Relaxed structures: InAs/In0.8125Al0.1875As0.375P0.625 on In0.75Al0.25As(001)

Each layer is strained to the substrate's lattice, and an alloy is one quasirandom cell.

Bulk In0.8125Al0.1875As0.375P0.625, strained in its (001) plane (3 Al, 6 As, 13 In and 10 P atoms), relaxed in r2SCAN+rVV10:
32
Lattice="8.4584 0 0 0 8.4584 0 0 0 11.5172" pbc="T T T"
In 8.379 0.007 0.706
In 8.382 4.221 0.713
In 4.314 4.266 0.657
In 4.315 8.427 0.654
As 2.132 0.008 2.102
As 2.125 4.221 2.131
P 6.33 8.37 2.23
P 6.341 4.319 2.254
In 6.319 2.101 3.611
In 2.091 6.359 3.626
Al 6.355 6.36 3.552
In 2.141 2.098 3.678
As 4.34 6.342 4.973
P 4.255 2.115 5.097
As 8.338 6.449 5.059
As 8.43 2.015 5.182
In 4.265 0.004 6.517
In 4.269 4.224 6.52
In 8.42 4.269 6.554
Al 8.419 8.423 6.57
P 2.025 8.457 7.833
P 2.126 4.223 7.918
P 6.43 8.365 7.942
P 6.331 4.321 8.027
In 6.358 2.097 9.329
In 2.148 6.36 9.307
Al 6.313 6.359 9.285
In 2.097 2.093 9.351
As 8.347 6.341 10.682
P 4.349 6.358 10.654
P 4.252 2.107 10.767
P 8.433 2.115 10.797

A superlattice of the two layers (4 Al, 35 As, 44 In and 13 P atoms), relaxed in r2SCAN:
96
Lattice="8.4584 0 0 0 8.4584 0 0 0 35.8969" pbc="T T T"
In 4.263 0.015 0.799
In 4.263 4.213 0.805
In 8.431 4.25 0.829
In 8.432 8.435 0.823
As 2.124 4.245 2.327
As 2.125 8.443 2.323
As 6.341 0.006 2.389
As 6.34 4.223 2.393
In 2.115 2.114 3.863
In 6.347 2.114 3.932
In 2.127 6.344 3.894
In 6.336 6.345 3.92
As 0.02 2.114 5.444
As 4.213 2.114 5.444
As 0.01 6.344 5.44
As 4.224 6.344 5.46
In 4.226 0.004 6.995
In 0.006 4.23 6.988
In 4.226 4.224 6.997
In 0.006 8.457 6.987
As 6.348 0 8.533
As 2.113 4.23 8.54
As 6.348 4.229 8.535
As 2.113 8.457 8.537
In 2.113 2.113 10.078
In 6.346 2.113 10.082
In 2.113 6.345 10.08
In 6.346 6.345 10.085
As 0.004 2.111 11.625
As 4.226 2.112 11.621
As 0.006 6.347 11.632
As 4.224 6.346 11.626
In 0.011 0.004 13.179
In 4.217 0.002 13.172
In 0.012 4.225 13.167
In 4.216 4.227 13.165
As 2.117 0.012 14.745
As 6.34 0.001 14.699
As 2.115 4.216 14.733
As 6.342 4.229 14.685
In 6.335 2.122 16.228
In 6.344 6.338 16.228
In 2.119 2.12 16.316
In 2.112 6.338 16.27
As 4.27 2.131 17.83
As 8.415 2.12 17.808
As 4.246 6.329 17.787
As 8.439 6.339 17.788
In 8.388 4.238 19.348
In 4.299 8.439 19.326
In 8.387 8.451 19.332
In 4.297 4.252 19.381
As 2.116 0.025 20.766
As 2.097 4.207 20.817
P 6.36 4.326 20.912
P 6.34 8.362 20.867
Al 6.359 6.364 22.204
In 6.33 2.096 22.253
In 2.082 6.366 22.277
In 2.122 2.093 22.36
As 4.339 6.343 23.612
P 4.262 2.115 23.737
As 8.334 6.455 23.711
As 8.416 2.014 23.85
In 4.268 0.004 25.153
In 4.271 4.224 25.16
In 8.415 4.276 25.2
Al 8.415 8.421 25.218
P 2.023 0 26.463
P 2.126 4.223 26.554
P 6.431 8.363 26.577
P 6.329 4.322 26.669
In 2.142 6.364 27.934
Al 6.315 6.363 27.914
In 2.092 2.09 27.98
In 6.361 2.092 27.961
As 8.344 6.346 29.312
P 4.35 6.371 29.263
P 4.25 2.095 29.383
P 8.433 2.11 29.434
In 4.317 4.27 30.75
In 4.316 8.422 30.796
In 8.377 0.004 30.863
In 8.379 4.224 30.855
As 2.149 4.235 32.229
As 2.138 8.452 32.25
P 6.314 4.32 32.364
P 6.323 8.368 32.385
In 6.293 2.12 33.74
Al 6.332 6.339 33.678
In 2.179 2.12 33.768
In 2.121 6.338 33.767
As 8.332 6.339 35.136
As 8.456 2.116 35.219
As 4.353 6.341 35.156
P 4.244 2.116 35.252
